Relaxed point defects in La3MnGaS7 (P63)

Each is one defect in a periodic cell, named by the atoms that it adds and removes. Nearby atoms may have rearranged, and its site needn't be the most stable one. Unless it was free, the lattice is the bulk crystal's, which may come from another functional.

One Mn vacancy (Ga6La18Mn5S42, net moment 3 μB), relaxed in r2SCAN:
71
Lattice="5.1328 -8.8903 6.0675 -10.2656 0 6.0675 -10.2656 -17.7806 6.0675" pbc="T T T"
La 0.519 -3.329 2.931
La -2.474 -6.819 3.126
Ga -5.145 -2.997 3.516
S 0.025 -5.884 4.316
Mn -5.128 -8.914 4.386
S -3.532 -4.325 4.441
S -7.09 -3.756 4.415
S -4.829 -10.979 5.843
S -7.065 -8.141 5.843
S 3.105 -8.085 5.79
S -3.489 -7.623 5.843
La -7.77 -11.024 6.111
La -1.98 -10.148 6.111
La -5.634 -5.571 6.111
Ga -5.098 -14.892 6.551
Ga -10.32 -5.952 6.55
S -10.273 -11.931 7.35
S 0.057 -11.862 7.349
S -6.71 -13.528 7.416
S -0.342 -7.978 7.416
S -8.332 -5.238 7.416
S -5.418 -16.964 7.462
S -3.14 -14.161 7.455
Mn -5.128 -8.914 7.489
S -10.667 -8.012 7.455
S -11.954 -4.639 7.462
S -0.272 -15.742 8.82
S -13.469 -9.705 8.821
S -6.785 -10.216 8.884
S -3.172 -9.698 8.884
S -5.427 -6.829 8.884
La -13.38 -16.597 8.998
La -7.655 -15.708 8.998
S -11.852 -19.102 9.068
S -8.342 -18.535 9.068
S -10.588 -15.778 9.068
La -4.626 -12.251 9.113
La -8.269 -7.681 9.113
La -3.137 -16.553 9.193
La -14.906 -12.261 9.194
Ga -5.111 -20.777 9.583
Ga -10.261 -11.858 9.583
Mn -10.26 -17.805 10.3
S -15.346 -14.892 10.383
S -5.196 -14.857 10.383
S -3.482 -22.082 10.483
S -7.074 -21.553 10.46
S -15.1 -18.69 10.46
S -4.768 -18.716 10.509
S -8.608 -13.171 10.46
S -12.217 -12.591 10.508
S -9.945 -9.795 10.483
Mn -5.128 -8.914 10.676
S -10.011 -19.744 11.731
S -12.065 -17.053 11.732
S -8.707 -16.619 11.731
S -18.792 -16.459 11.858
S -4.83 -11.089 11.858
La -5.619 -23.439 12.1
La -12.933 -19.886 12.077
La -7.122 -19.078 12.077
La -17.461 -19.007 12.099
La -10.728 -14.45 12.076
La -7.702 -10.968 12.099
Ga -10.232 -23.68 12.618
S -15.434 -20.731 13.417
S -8.277 -22.921 13.53
S -11.843 -22.349 13.523
Mn -10.261 -17.805 13.506
S -11.908 -19.076 14.889
La -12.755 -24.591 15.181

One Ga vacancy (Ga5La18Mn6S42, net moment 1 μB), relaxed in r2SCAN:
71
Lattice="5.1328 -8.8903 6.0675 -10.2656 0 6.0675 -10.2656 -17.7806 6.0675" pbc="T T T"
La 0.428 -3.33 2.986
La -2.448 -6.843 3.127
Ga -5.129 -2.926 3.57
Mn -5.134 -8.953 4.438
S 0.017 -5.856 4.354
S -3.531 -4.296 4.445
S -7.102 -3.711 4.432
S -4.787 -11.041 5.846
La -1.85 -10.122 5.942
S -7.079 -8.157 5.888
S -3.466 -7.62 5.889
S 3.286 -8.139 5.981
S -10.017 -1.996 5.951
La -5.647 -5.573 6.097
La -7.891 -11.015 6.151
Ga -5.184 -14.821 6.595
Ga -10.335 -5.926 6.567
S -10.222 -11.893 7.335
Mn -10.325 -17.821 7.362
S -3.185 -14.092 7.446
S 0.006 -11.777 7.414
Mn -5.106 -8.929 7.412
S -8.367 -5.18 7.44
S -12.026 -4.638 7.408
S -5.491 -16.887 7.497
S -6.801 -13.504 7.527
S -10.617 -7.991 7.474
S -0.319 -7.963 7.506
S -8.459 -18.536 8.714
S -10.513 -15.887 8.7
S -11.973 -19.094 8.923
S -3.165 -9.677 8.892
S -5.449 -6.828 8.872
S -0.275 -15.789 9.008
La -4.583 -12.197 9.041
S -6.755 -10.212 8.959
S -13.448 -9.766 8.965
La -13.393 -16.528 9.133
La -7.652 -15.726 9.142
La -15.074 -12.231 9.095
La -8.309 -7.667 9.132
La -3.166 -16.55 9.163
Ga -5.146 -20.7 9.581
S -3.47 -22.019 10.417
S -7.12 -21.468 10.433
S -15.402 -14.796 10.427
S -5.191 -14.75 10.397
S -9.326 -13.083 10.399
S -11.396 -12.777 10.396
Mn -5.094 -8.85 10.41
S -15.065 -18.634 10.522
S -4.866 -18.624 10.486
Mn -10.295 -17.824 10.485
S -9.888 -9.539 10.542
S -18.835 -16.444 11.825
S -9.964 -19.873 11.913
S -12.188 -16.983 11.927
S -8.611 -16.563 11.898
La -7.911 -10.942 11.979
La -5.554 -23.208 12.124
La -12.909 -19.864 12.119
La -17.413 -18.983 12.095
La -7.045 -19.177 12.307
La -10.676 -14.498 12.444
Ga -10.236 -23.687 12.659
S -15.421 -20.723 13.412
S -11.923 -22.386 13.497
Mn -10.239 -17.843 13.492
S -8.299 -22.895 13.592
S -11.953 -19.061 14.921
La -12.772 -24.576 15.158
